Relaxed structures from a DFT study of SiHCl2 adsorbed on Co/Si-terminated CoSi(100)

They can include metastable forms and reference structures, such as a clean host or a free molecule. Learned potentials proposed many of the starting structures, and made any amorphous part.

A slab (Cl2Co48HSi49), relaxed in rev-vdW-DF2 with the first 48 atoms held:
100
Lattice="12.4992 0 0 -3.1248 9.3744 0 0 0 25" pbc="T T F"
Co 0 2.219 6
Co 6.25 2.219 6
Co 3.125 5.344 6
Co 9.374 5.344 6
Co 0 8.469 6
Co 6.25 8.469 6
Si 0.983 0 6.055
Si 7.232 0 6.055
Si 4.107 3.125 6.055
Si 10.357 3.125 6.055
Si 0.983 6.25 6.055
Si 7.232 6.25 6.055
Si 4.687 0.58 6.874
Si 10.937 0.58 6.874
Co 2.468 1.562 6.929
Co 8.718 1.562 6.929
Si 1.562 3.704 6.874
Si 7.812 3.704 6.874
Co -0.657 4.687 6.929
Co 5.593 4.687 6.929
Si -1.562 6.829 6.874
Si 4.687 6.829 6.874
Co 2.468 7.812 6.929
Co 8.718 7.812 6.929
Co 4.687 2.468 8.21
Co 10.937 2.468 8.21
Co 1.562 5.593 8.21
Co 7.812 5.593 8.21
Co -1.562 8.718 8.21
Co 4.687 8.718 8.21
Si 0.58 1.562 8.264
Si 6.829 1.562 8.264
Si 3.704 4.687 8.264
Si 9.954 4.687 8.264
Si 0.58 7.812 8.264
Si 6.829 7.812 8.264
Co 5.344 0 9.139
Co 11.594 0 9.139
Si 3.125 0.983 9.084
Si 9.374 0.983 9.084
Co 2.219 3.125 9.139
Co 8.469 3.125 9.139
Si 0 4.107 9.084
Si 6.25 4.107 9.084
Co -0.906 6.25 9.139
Co 5.344 6.25 9.139
Si 3.125 7.232 9.084
Si 9.374 7.232 9.084
Co 0.02 2.221 10.434
Co 6.262 2.215 10.423
Co 3.13 5.336 10.434
Co 9.383 5.339 10.424
Co 0.008 8.474 10.433
Co 6.262 8.458 10.424
Si 0.985 0.007 10.495
Si 4.114 3.125 10.494
Si 10.352 3.121 10.481
Si 7.237 6.242 10.496
Si 0.985 6.256 10.487
Si 4.107 9.373 10.489
Si 10.944 0.545 11.302
Si 4.697 0.587 11.297
Co 8.728 1.53 11.309
Co 2.477 1.568 11.346
Si 1.594 3.712 11.3
Si 7.822 3.691 11.304
Co -0.655 4.695 11.3
Co 5.624 4.657 11.308
Si -1.552 6.817 11.319
Si 4.7 6.815 11.296
Co 2.482 7.782 11.314
Co 8.743 7.775 11.315
Co 10.944 2.442 12.583
Co 4.734 2.492 12.623
Co 7.877 5.613 12.627
Co -1.536 8.717 12.621
Co 4.739 8.738 12.6
Co 1.649 5.627 12.681
Si 3.762 4.644 12.838
Si 6.858 7.791 12.838
Si 0.577 7.853 12.769
Si 0.615 1.493 12.853
Si 6.859 1.544 12.863
Si 9.983 4.667 12.863
Si 0.001 3.925 13.296
Co 8.465 3.067 13.402
Co 5.347 6.192 13.399
Si 3.26 7.199 13.45
Co 2.2 9.327 13.389
Co 8.46 9.296 13.427
Si 9.453 0.921 13.477
Si 3.208 0.966 13.493
Co 2.15 3.1 13.504
Si 6.353 4.067 13.479
Co -0.809 6.107 13.539
Si 9.476 7.177 13.485
Si 1.006 5.863 14.829
H -0.721 6.081 15.127
Cl 1.735 4.027 15.812
Cl 1.588 7.236 16.304

A slab (Cl2Co48HSi49), relaxed in rev-vdW-DF2 with the first 48 atoms held:
100
Lattice="12.4992 0 0 -3.1248 9.3744 0 0 0 25" pbc="T T F"
Co 0 2.219 6
Co 6.25 2.219 6
Co 3.125 5.344 6
Co 9.374 5.344 6
Co 0 8.469 6
Co 6.25 8.469 6
Si 0.983 0 6.055
Si 7.232 0 6.055
Si 4.107 3.125 6.055
Si 10.357 3.125 6.055
Si 0.983 6.25 6.055
Si 7.232 6.25 6.055
Si 4.687 0.58 6.874
Si 10.937 0.58 6.874
Co 2.468 1.562 6.929
Co 8.718 1.562 6.929
Si 1.562 3.704 6.874
Si 7.812 3.704 6.874
Co -0.657 4.687 6.929
Co 5.593 4.687 6.929
Si -1.562 6.829 6.874
Si 4.687 6.829 6.874
Co 2.468 7.812 6.929
Co 8.718 7.812 6.929
Co 4.687 2.468 8.21
Co 10.937 2.468 8.21
Co 1.562 5.593 8.21
Co 7.812 5.593 8.21
Co -1.562 8.718 8.21
Co 4.687 8.718 8.21
Si 0.58 1.562 8.264
Si 6.829 1.562 8.264
Si 3.704 4.687 8.264
Si 9.954 4.687 8.264
Si 0.58 7.812 8.264
Si 6.829 7.812 8.264
Co 5.344 0 9.139
Co 11.594 0 9.139
Si 3.125 0.983 9.084
Si 9.374 0.983 9.084
Co 2.219 3.125 9.139
Co 8.469 3.125 9.139
Si 0 4.107 9.084
Si 6.25 4.107 9.084
Co -0.906 6.25 9.139
Co 5.344 6.25 9.139
Si 3.125 7.232 9.084
Si 9.374 7.232 9.084
Co 0.015 2.212 10.423
Co 6.252 2.211 10.409
Co 9.386 5.333 10.43
Co 3.14 5.362 10.432
Co 0.01 8.461 10.423
Co 6.25 8.461 10.445
Si 4.102 3.137 10.474
Si 10.359 3.124 10.487
Si 7.236 6.242 10.496
Si 0.981 6.258 10.499
Si -2.135 9.364 10.496
Si 4.113 9.359 10.499
Si 4.679 0.567 11.307
Si 10.97 0.564 11.282
Co 2.486 1.534 11.306
Co 8.742 1.533 11.324
Si 1.565 3.688 11.302
Si 7.833 3.698 11.317
Co -0.649 4.653 11.317
Co 5.602 4.675 11.289
Si -1.55 6.807 11.307
Si 4.701 6.843 11.316
Co 8.748 7.771 11.309
Co 2.484 7.821 11.355
Si 6.79 1.609 12.64
Co 4.701 2.501 12.588
Co 10.993 2.484 12.604
Co 1.587 5.594 12.602
Co 7.849 5.597 12.627
Co -1.492 8.73 12.62
Si 0.624 1.548 12.848
Si 3.735 4.663 12.847
Co 4.776 8.782 12.755
Si 9.955 4.619 12.885
Si 0.62 7.792 12.893
Si 6.9 7.761 12.856
Si 9.567 0.896 13.419
Co 2.214 3.066 13.417
Si 6.287 4.097 13.442
Co -0.919 6.178 13.405
Co 5.312 6.225 13.421
Si 3.173 7.108 13.444
Co 8.508 9.304 13.378
Si 3.215 0.953 13.472
Co 8.4 2.986 13.49
Si 0.09 4.054 13.478
Si 9.484 7.172 13.471
Co 2.271 9.337 13.526
Si 4.069 9.331 14.848
H 5.494 0.212 15.092
Cl 7.861 1.95 15.654
Cl 4.513 8.188 16.53

A slab (Cl2Co48HSi49), relaxed in rev-vdW-DF2 with the first 48 atoms held:
100
Lattice="12.4992 0 0 -3.1248 9.3744 0 0 0 25" pbc="T T F"
Co 0 2.219 6
Co 6.25 2.219 6
Co 3.125 5.344 6
Co 9.374 5.344 6
Co 0 8.469 6
Co 6.25 8.469 6
Si 0.983 0 6.055
Si 7.232 0 6.055
Si 4.107 3.125 6.055
Si 10.357 3.125 6.055
Si 0.983 6.25 6.055
Si 7.232 6.25 6.055
Si 4.687 0.58 6.874
Si 10.937 0.58 6.874
Co 2.468 1.562 6.929
Co 8.718 1.562 6.929
Si 1.562 3.704 6.874
Si 7.812 3.704 6.874
Co -0.657 4.687 6.929
Co 5.593 4.687 6.929
Si -1.562 6.829 6.874
Si 4.687 6.829 6.874
Co 2.468 7.812 6.929
Co 8.718 7.812 6.929
Co 4.687 2.468 8.21
Co 10.937 2.468 8.21
Co 1.562 5.593 8.21
Co 7.812 5.593 8.21
Co -1.562 8.718 8.21
Co 4.687 8.718 8.21
Si 0.58 1.562 8.264
Si 6.829 1.562 8.264
Si 3.704 4.687 8.264
Si 9.954 4.687 8.264
Si 0.58 7.812 8.264
Si 6.829 7.812 8.264
Co 5.344 0 9.139
Co 11.594 0 9.139
Si 3.125 0.983 9.084
Si 9.374 0.983 9.084
Co 2.219 3.125 9.139
Co 8.469 3.125 9.139
Si 0 4.107 9.084
Si 6.25 4.107 9.084
Co -0.906 6.25 9.139
Co 5.344 6.25 9.139
Si 3.125 7.232 9.084
Si 9.374 7.232 9.084
Co 0.014 2.213 10.42
Co 6.27 2.223 10.433
Co 3.141 5.339 10.432
Co 9.376 5.335 10.435
Co 0.009 8.461 10.421
Co 6.259 8.472 10.436
Si 7.235 0.005 10.495
Si 4.106 3.122 10.48
Si 10.365 3.122 10.49
Si 0.986 6.243 10.491
Si 7.234 6.255 10.486
Si -2.144 9.373 10.487
Si 4.691 0.552 11.299
Si 10.947 0.578 11.3
Co 2.48 1.534 11.308
Co 8.727 1.562 11.347
Si 1.57 3.691 11.303
Si 7.848 3.707 11.303
Co -0.627 4.658 11.303
Co 5.605 4.696 11.308
Si -1.555 6.816 11.295
Si 4.705 6.817 11.33
Co 2.486 7.78 11.303
Co 8.724 7.777 11.319
Co 4.698 2.451 12.586
Co 10.988 2.486 12.611
Co 1.618 5.615 12.621
Co -1.514 8.744 12.595
Co 4.713 8.717 12.621
Co 7.866 5.606 12.696
Si 10.008 4.647 12.821
Si 3.727 4.669 12.832
Si 0.601 7.797 12.832
Si 6.828 7.837 12.807
Si 0.61 1.546 12.851
Si 6.869 1.495 12.856
Si 6.266 3.921 13.309
Co 2.212 3.074 13.405
Co -0.911 6.194 13.397
Co 2.201 9.311 13.418
Co 8.451 9.329 13.401
Si 3.202 0.929 13.478
Si 9.467 0.958 13.497
Co 8.427 3.079 13.5
Si 0.096 4.071 13.479
Si 3.192 7.194 13.457
Si 9.507 7.211 13.453
Co 5.42 6.108 13.554
Si 7.419 5.813 14.911
Cl 8.225 3.95 15.78
H 8.089 6.829 15.78
Cl 5.443 5.962 15.933

A slab (Cl2Co48HSi49), relaxed in rev-vdW-DF2 with the first 48 atoms held:
100
Lattice="12.4992 0 0 -3.1248 9.3744 0 0 0 25" pbc="T T F"
Co 0 2.219 6
Co 6.25 2.219 6
Co 3.125 5.344 6
Co 9.374 5.344 6
Co 0 8.469 6
Co 6.25 8.469 6
Si 0.983 0 6.055
Si 7.232 0 6.055
Si 4.107 3.125 6.055
Si 10.357 3.125 6.055
Si 0.983 6.25 6.055
Si 7.232 6.25 6.055
Si 4.687 0.58 6.874
Si 10.937 0.58 6.874
Co 2.468 1.562 6.929
Co 8.718 1.562 6.929
Si 1.562 3.704 6.874
Si 7.812 3.704 6.874
Co -0.657 4.687 6.929
Co 5.593 4.687 6.929
Si -1.562 6.829 6.874
Si 4.687 6.829 6.874
Co 2.468 7.812 6.929
Co 8.718 7.812 6.929
Co 4.687 2.468 8.21
Co 10.937 2.468 8.21
Co 1.562 5.593 8.21
Co 7.812 5.593 8.21
Co -1.562 8.718 8.21
Co 4.687 8.718 8.21
Si 0.58 1.562 8.264
Si 6.829 1.562 8.264
Si 3.704 4.687 8.264
Si 9.954 4.687 8.264
Si 0.58 7.812 8.264
Si 6.829 7.812 8.264
Co 5.344 0 9.139
Co 11.594 0 9.139
Si 3.125 0.983 9.084
Si 9.374 0.983 9.084
Co 2.219 3.125 9.139
Co 8.469 3.125 9.139
Si 0 4.107 9.084
Si 6.25 4.107 9.084
Co -0.906 6.25 9.139
Co 5.344 6.25 9.139
Si 3.125 7.232 9.084
Si 9.374 7.232 9.084
Co 0.026 2.214 10.419
Co 6.265 2.218 10.429
Co 3.134 5.339 10.431
Co 9.382 5.339 10.41
Co 0.017 8.465 10.425
Co 6.26 8.479 10.431
Si 7.231 0.009 10.507
Si 4.111 3.118 10.499
Si 10.366 3.115 10.471
Si 0.983 6.253 10.498
Si 7.229 6.254 10.478
Si -2.134 9.364 10.491
Si 4.698 0.563 11.311
Si 10.95 0.566 11.306
Co 2.493 1.524 11.317
Si 1.579 3.688 11.302
Si 7.817 3.694 11.326
Co -0.636 4.67 11.299
Co 5.607 4.662 11.314
Si -1.546 6.813 11.305
Si 4.688 6.822 11.306
Co 2.476 7.783 11.325
Co 8.729 7.793 11.297
Co 8.726 1.567 11.351
Co 4.751 2.485 12.621
Co 11.006 2.479 12.574
Co 1.586 5.603 12.623
Co 7.849 5.633 12.586
Co -1.523 8.694 12.611
Co 4.728 8.74 12.62
Si 9.965 4.654 12.707
Si 0.62 1.522 12.838
Si 3.725 4.668 12.847
Si 6.851 7.803 12.839
Si 6.881 1.557 12.9
Si 0.583 7.739 12.915
Co 2.219 3.057 13.405
Co 5.334 6.197 13.415
Co 2.207 9.316 13.41
Co 8.466 9.318 13.425
Si 3.226 0.925 13.469
Si 9.484 0.952 13.487
Co 8.519 3.095 13.525
Si 0.098 4.029 13.462
Si 6.351 4.087 13.472
Co -0.981 6.066 13.549
Si 3.214 7.189 13.478
Si 9.437 7.184 13.454
Si -1.569 5.383 15.594
Cl 9.245 3.873 15.674
H 10.325 6.296 16.615
Cl -0.138 4.341 16.746

A slab (Cl2Co48HSi49), relaxed in rev-vdW-DF2 with the first 48 atoms held:
100
Lattice="12.4992 0 0 -3.1248 9.3744 0 0 0 25" pbc="T T F"
Co 0 2.219 6
Co 6.25 2.219 6
Co 3.125 5.344 6
Co 9.374 5.344 6
Co 0 8.469 6
Co 6.25 8.469 6
Si 0.983 0 6.055
Si 7.232 0 6.055
Si 4.107 3.125 6.055
Si 10.357 3.125 6.055
Si 0.983 6.25 6.055
Si 7.232 6.25 6.055
Si 4.687 0.58 6.874
Si 10.937 0.58 6.874
Co 2.468 1.562 6.929
Co 8.718 1.562 6.929
Si 1.562 3.704 6.874
Si 7.812 3.704 6.874
Co -0.657 4.687 6.929
Co 5.593 4.687 6.929
Si -1.562 6.829 6.874
Si 4.687 6.829 6.874
Co 2.468 7.812 6.929
Co 8.718 7.812 6.929
Co 4.687 2.468 8.21
Co 10.937 2.468 8.21
Co 1.562 5.593 8.21
Co 7.812 5.593 8.21
Co -1.562 8.718 8.21
Co 4.687 8.718 8.21
Si 0.58 1.562 8.264
Si 6.829 1.562 8.264
Si 3.704 4.687 8.264
Si 9.954 4.687 8.264
Si 0.58 7.812 8.264
Si 6.829 7.812 8.264
Co 5.344 0 9.139
Co 11.594 0 9.139
Si 3.125 0.983 9.084
Si 9.374 0.983 9.084
Co 2.219 3.125 9.139
Co 8.469 3.125 9.139
Si 0 4.107 9.084
Si 6.25 4.107 9.084
Co -0.906 6.25 9.139
Co 5.344 6.25 9.139
Si 3.125 7.232 9.084
Si 9.374 7.232 9.084
Co 0.017 2.239 10.43
Co 6.266 2.219 10.425
Co 3.138 5.338 10.419
Co 9.389 5.341 10.425
Co 0.016 8.465 10.422
Co 6.258 8.463 10.425
Si 0.985 0.004 10.478
Si 4.113 3.123 10.491
Si 10.36 3.135 10.502
Si 0.98 6.248 10.499
Si 7.231 6.245 10.491
Si 4.108 9.372 10.495
Si 4.702 0.566 11.3
Si 10.937 0.568 11.299
Co 2.49 1.53 11.305
Co 8.732 1.538 11.311
Si 1.587 3.691 11.302
Si 7.821 3.696 11.306
Co 5.61 4.661 11.314
Si -1.553 6.83 11.304
Si 4.689 6.816 11.305
Co 2.486 7.783 11.307
Co 8.724 7.794 11.296
Co -0.652 4.687 11.399
Co 4.745 2.484 12.604
Co 10.986 2.461 12.601
Co 1.589 5.587 12.599
Co 7.859 5.622 12.613
Co -1.526 8.741 12.584
Co 4.727 8.733 12.614
Si 0.614 1.52 12.835
Si 3.726 4.67 12.85
Si 9.978 4.674 12.84
Si 6.846 7.796 12.837
Si 6.867 1.544 12.852
Si 0.61 7.789 12.851
Co 2.259 3.033 13.391
Co 8.465 3.079 13.412
Co 5.331 6.194 13.412
Si 9.439 7.215 13.442
Co 2.217 9.317 13.402
Co 8.457 9.313 13.415
Si 3.237 0.919 13.46
Si 9.464 0.946 13.475
Si 0.136 3.948 13.532
Si 6.351 4.071 13.472
Co -0.927 6.245 13.524
Si 3.203 7.18 13.471
H -0.899 6.72 15.025
Si -0.544 5.108 15.43
Cl 10.349 4.453 16.564
Cl 0.99 5.502 16.764
